Relaxed surfaces of Mn2Al3Si2 (Cm)

Miller indices refer to the conventional cell with roughly a = 8.3 Å, b = 3.0 Å, c = 8.3 Å, beta = 115.2°. A slab's termination, or an adsorbate's site, needn't be the most stable one. Unless it was free, the lattice is the bulk crystal's, which may come from another functional.

A (001) slab (24 Al, 16 Mn and 16 Si atoms, net moment 3.6 μB), relaxed in r2SCAN with the first 24 atoms held:
56
Lattice="6.1149 0 0 2.8106 8.1119 0 0 0 29.1536" pbc="T T F"
Mn 4.467 1.768 12.031
Mn 6.698 3.796 12.031
Mn 2.814 5.824 12.031
Mn 5.046 7.852 12.031
Al 0.609 1.524 13.093
Al 2.84 3.552 13.093
Al 5.072 5.58 13.093
Al 7.303 7.608 13.093
Al 4.405 1.839 14.577
Al 6.636 3.866 14.577
Al 2.752 5.894 14.577
Al 4.984 7.922 14.577
Al 0.7 1.405 15.865
Al 2.931 3.433 15.865
Al 5.163 5.461 15.865
Al 7.394 7.489 15.865
Mn 3.003 1.112 16.804
Mn 5.234 3.14 16.804
Mn 7.466 5.168 16.804
Mn 3.582 7.196 16.804
Si 5.249 0.883 17.748
Si 1.366 2.911 17.748
Si 3.597 4.939 17.748
Si 5.829 6.967 17.748
Al 2.957 0.904 7.618
Al 3.83 7.102 7.667
Al 6.324 6.399 7.996
Al 5.351 0.82 8.325
Al 3.9 4.664 8.271
Al 1.406 2.956 8.439
Mn 1.402 0.631 9.434
Mn 3.685 2.556 9.401
Mn 8.243 6.65 9.435
Mn 6.032 4.561 9.609
Si 3.709 0.271 10.231
Si 4.389 6.404 10.248
Si 5.922 2.278 10.279
Si 2.206 4.447 10.252
Si 2.224 1.997 11.191
Si 4.415 3.993 11.207
Si 6.725 6.114 11.203
Si 8.902 8.072 11.21
Si 5.93 4.566 18.605
Si 8.189 6.599 18.603
Si 1.537 0.595 18.667
Si 3.652 2.551 18.683
Mn 2.054 4.374 19.422
Mn 3.825 0.221 19.458
Mn 5.91 2.319 19.47
Mn 4.372 6.428 19.508
Al 6.658 5.978 20.536
Al 8.793 8.11 20.52
Al 4.224 4.292 20.592
Al 1.672 2.587 20.976
Al 4.201 1.845 21.236
Al 5.085 8.087 21.263

A (001) slab (24 Al, 16 Mn and 16 Si atoms, net moment 5.3 μB), relaxed in r2SCAN with the first 20 atoms held:
56
Lattice="4.3795 0 0 0.2342 11.3262 0 0 0 27.8654" pbc="T T F"
Al 3.198 1.139 11.805
Al 2.162 3.97 11.805
Al 1.125 6.802 11.805
Al 4.469 9.633 11.805
Al 0.995 1.941 13.289
Al 4.338 4.773 13.289
Al 3.302 7.604 13.289
Al 2.266 10.436 13.289
Al 3.342 1.178 14.577
Al 2.306 4.01 14.577
Al 1.27 6.841 14.577
Al 0.233 9.673 14.577
Mn 1.139 0.369 15.516
Mn 0.103 3.201 15.516
Mn 3.446 6.032 15.516
Mn 2.409 8.864 15.516
Si 2.199 2.363 16.46
Si 1.163 5.195 16.46
Si 4.506 8.026 16.46
Si 3.469 10.858 16.46
Al 1.212 5.141 6.948
Al 3.518 10.806 6.947
Al 2.361 2.535 6.976
Al 0.289 8.198 6.976
Mn 0.088 1.579 7.971
Mn 2.396 7.24 7.972
Mn 3.382 4.44 8.143
Mn 1.309 10.103 8.142
Si 2.18 0.732 8.939
Si 4.488 6.394 8.939
Si 1.123 3.634 8.968
Si 3.43 9.298 8.967
Si 3.352 2.824 9.89
Si 2.343 5.621 9.918
Si 1.279 8.488 9.89
Si 0.27 11.284 9.917
Mn 1.085 1.97 10.664
Mn 4.439 4.811 10.74
Mn 3.392 7.632 10.661
Mn 2.367 10.474 10.74
Si 3.422 4.398 17.333
Si 2.371 7.236 17.296
Si 1.326 10.097 17.345
Si 0.06 1.57 17.354
Mn 2.167 0.755 18.173
Mn 1.171 3.557 18.213
Mn 4.476 6.424 18.172
Mn 3.439 9.238 18.192
Al 1.178 8.386 19.238
Al 2.278 5.629 19.269
Al 4.367 11.185 19.336
Al 3.358 2.815 19.368
Al 1.509 1.385 20.484
Al 3.368 8.427 20.573
Al 0.144 6.198 20.799
Al 1.104 3.828 20.868

A (10-2) slab (36 Al, 24 Mn and 24 Si atoms, net moment 0.4 μB), relaxed in r2SCAN with the first 40 atoms held:
84
Lattice="6.0305 0 0 -0.0141 14.9235 0 0 0 26.5769" pbc="T T F"
Al 1.491 12.916 11.09
Al 4.507 12.916 11.09
Si 1.506 1.919 11.174
Si 4.521 1.919 11.174
Al -0.001 10.591 11.239
Al 3.014 10.591 11.239
Mn 2.999 14.915 11.155
Mn 6.014 14.915 11.155
Si 3.009 3.95 11.345
Si 6.024 3.95 11.345
Mn 1.503 5.838 11.444
Mn 4.518 5.838 11.444
Al -0.006 7.84 11.369
Al 3.009 7.84 11.369
Al 0 1.558 13.139
Al 3.016 1.558 13.139
Mn 1.508 3.557 13.205
Mn 4.523 3.557 13.205
Si 0.001 5.485 13.224
Si 3.016 5.485 13.224
Al 1.509 14.156 13.288
Al 4.524 14.156 13.288
Si 1.503 7.515 13.395
Si 4.519 7.515 13.395
Al 1.504 11.406 13.419
Al 4.519 11.406 13.419
Mn -0.003 9.403 13.493
Mn 3.013 9.403 13.493
Al 1.51 5.124 15.189
Al 4.526 5.124 15.189
Al 0.018 2.799 15.338
Al 3.033 2.799 15.338
Mn 0.002 7.123 15.254
Mn 3.018 7.123 15.254
Si 1.511 9.05 15.273
Si 4.526 9.05 15.273
Si -0.002 11.081 15.444
Si 3.013 11.081 15.444
Al 0.013 0.048 15.468
Al 3.028 0.048 15.468
Al 3.066 0.648 7.1
Al 5.971 0.65 7.098
Si 0.019 11.665 7.299
Si 2.962 11.666 7.299
Mn 4.504 13.537 7.254
Mn 1.489 13.557 7.309
Al 1.503 2.64 7.455
Al 3.01 9.298 8.84
Al 6.001 9.298 8.839
Mn 4.509 11.31 9.137
Si 2.998 13.263 9.145
Si 6.01 13.265 9.145
Si 1.501 0.423 9.248
Al 4.514 7.025 9.206
Al 1.499 7.063 9.205
Mn 1.493 11.294 9.176
Si 4.511 0.445 9.281
Al 4.513 4.292 9.254
Al 1.501 4.395 9.341
Mn 0 2.303 9.39
Mn 2.999 2.308 9.393
Mn 1.511 12.961 15.609
Mn 4.514 12.963 15.605
Al 3.021 8.606 17.336
Mn 1.496 10.662 17.313
Mn 4.53 10.669 17.288
Al 1.508 6.337 17.383
Al 4.552 6.329 17.387
Al 6.017 8.655 17.406
Si 0.005 12.552 17.4
Si 3.023 12.564 17.438
Mn 3.024 1.633 17.548
Si 1.501 14.649 17.479
Si 4.518 14.65 17.481
Mn 0.01 1.635 17.559
Al 1.52 3.644 17.67
Al 4.53 3.642 17.672
Al 3.029 10.384 19.252
Si 1.561 1.292 19.376
Si 4.491 1.293 19.379
Mn 3.021 14.329 19.384
Mn 0.008 14.364 19.383
Al 1.436 12.345 19.605
Al 4.613 12.344 19.606

A (20-3) slab (24 Al, 16 Mn and 16 Si atoms), relaxed in r2SCAN with the first 24 atoms held:
56
Lattice="6.0305 0 0 1.4911 11.5412 0 0 0 24.3513" pbc="T T F"
Mn 3.013 8.838 10.222
Mn 6.028 8.838 10.222
Al 1.504 10.821 10.504
Al 4.519 10.821 10.504
Al 3.033 2.01 10.865
Al 6.049 2.01 10.865
Al 1.51 4.325 11.131
Al 4.526 4.325 11.131
Mn 3.018 6.28 11.55
Mn 6.033 6.28 11.55
Si 1.511 8.174 11.911
Si 4.526 8.174 11.911
Si 3.013 10.142 12.44
Si 6.029 10.142 12.44
Mn 3.032 0.442 12.872
Mn 6.047 0.442 12.872
Al 1.523 2.425 13.155
Al 4.538 2.425 13.155
Al 1.528 5.155 13.515
Al 4.543 5.155 13.515
Al 3.02 7.47 13.781
Al 6.036 7.47 13.781
Mn 1.512 9.426 14.2
Mn 4.528 9.426 14.2
Si 3.015 3.847 7.172
Si 6.03 3.847 7.172
Mn 1.504 5.724 7.512
Mn 4.519 5.724 7.512
Al 3.012 7.797 7.72
Al 6.027 7.797 7.72
Al 3.005 10.431 8.232
Al 6.02 10.431 8.232
Al 3.017 1.182 8.274
Al 6.032 1.182 8.274
Mn 1.511 3.11 8.915
Mn 4.526 3.11 8.915
Si 3.017 5.033 9.282
Si 6.032 5.033 9.282
Si 1.505 7.065 9.755
Si 4.521 7.065 9.755
Si 3.026 11.224 14.65
Si 6.041 11.224 14.65
Si 3.028 1.746 15.057
Si 6.043 1.746 15.057
Mn 1.523 3.596 15.492
Mn 4.539 3.596 15.492
Al 3.03 5.564 15.959
Al 6.045 5.564 15.959
Al 3.03 8.276 16.164
Al 6.045 8.276 16.164
Al 1.518 10.468 16.729
Al 4.533 10.468 16.729
Mn 1.54 1.021 16.871
Mn 4.555 1.021 16.871
Si 3.037 2.897 17.206
Si 6.052 2.897 17.206

A (111) slab (30 Al, 20 Mn and 20 Si atoms), relaxed in r2SCAN with the first 24 atoms held:
70
Lattice="8.7138 0 0 -2.1268 8.5003 0 0 0 25.6449" pbc="T T F"
Mn 7.146 0.684 10.74
Mn 6.083 4.934 10.74
Al 4.504 0.16 11.034
Al 5.444 2.502 11.003
Al 3.44 4.41 11.034
Al 4.381 6.752 11.003
Al 1.517 2.731 12.12
Al 0.454 6.981 12.12
Mn 0.779 0.209 12.344
Mn -0.285 4.459 12.344
Si 7.866 1.969 12.673
Si 6.803 6.22 12.673
Si 6.226 3.879 12.943
Si 5.163 8.129 12.943
Mn 5.589 1.366 13.23
Mn 4.525 5.616 13.23
Al 2.946 0.841 13.525
Al 3.887 3.184 13.494
Al 1.883 5.091 13.525
Al 2.823 7.434 13.494
Al -0.041 3.412 14.61
Al -1.104 7.662 14.61
Mn 7.935 0.89 14.834
Mn 6.871 5.14 14.834
Al 4.624 1.349 7.291
Al 3.56 5.599 7.291
Mn 2.836 3.129 7.387
Mn 1.773 7.379 7.387
Si 2.271 0.627 7.527
Si 1.208 4.878 7.527
Si 0.626 2.45 7.808
Si -0.437 6.7 7.808
Mn 0.111 0.007 8.335
Mn -0.952 4.257 8.335
Al 7.048 1.83 8.395
Al 5.985 6.08 8.395
Al 5.133 3.708 8.47
Al 4.07 7.958 8.47
Al 3.089 2.012 9.656
Al 2.025 6.262 9.656
Mn 1.212 3.788 9.772
Mn 0.149 8.038 9.772
Si 0.675 1.339 10.219
Si -0.388 5.589 10.219
Si 7.721 3.192 10.506
Si 6.658 7.442 10.506
Si 6.326 2.67 15.134
Si 5.263 6.921 15.134
Si 5.737 0.302 15.416
Si 4.673 4.553 15.416
Mn 4.065 2.07 15.753
Mn 3.002 6.32 15.753
Al 1.404 1.497 15.938
Al 2.323 3.896 15.929
Al 0.341 5.747 15.938
Al 1.26 8.146 15.929
Al 7.097 4.073 17.186
Al 6.033 8.323 17.186
Mn 6.374 1.601 17.316
Mn 5.311 5.851 17.316
Si 4.741 3.377 17.662
Si 3.678 7.627 17.662
Si 4.161 0.996 17.96
Si 3.097 5.246 17.96
Mn 2.473 2.721 18.154
Mn 1.409 6.971 18.154
Al -0.047 2.156 18.312
Al -1.11 6.406 18.312
Al 1.871 0.329 18.61
Al 0.808 4.579 18.61
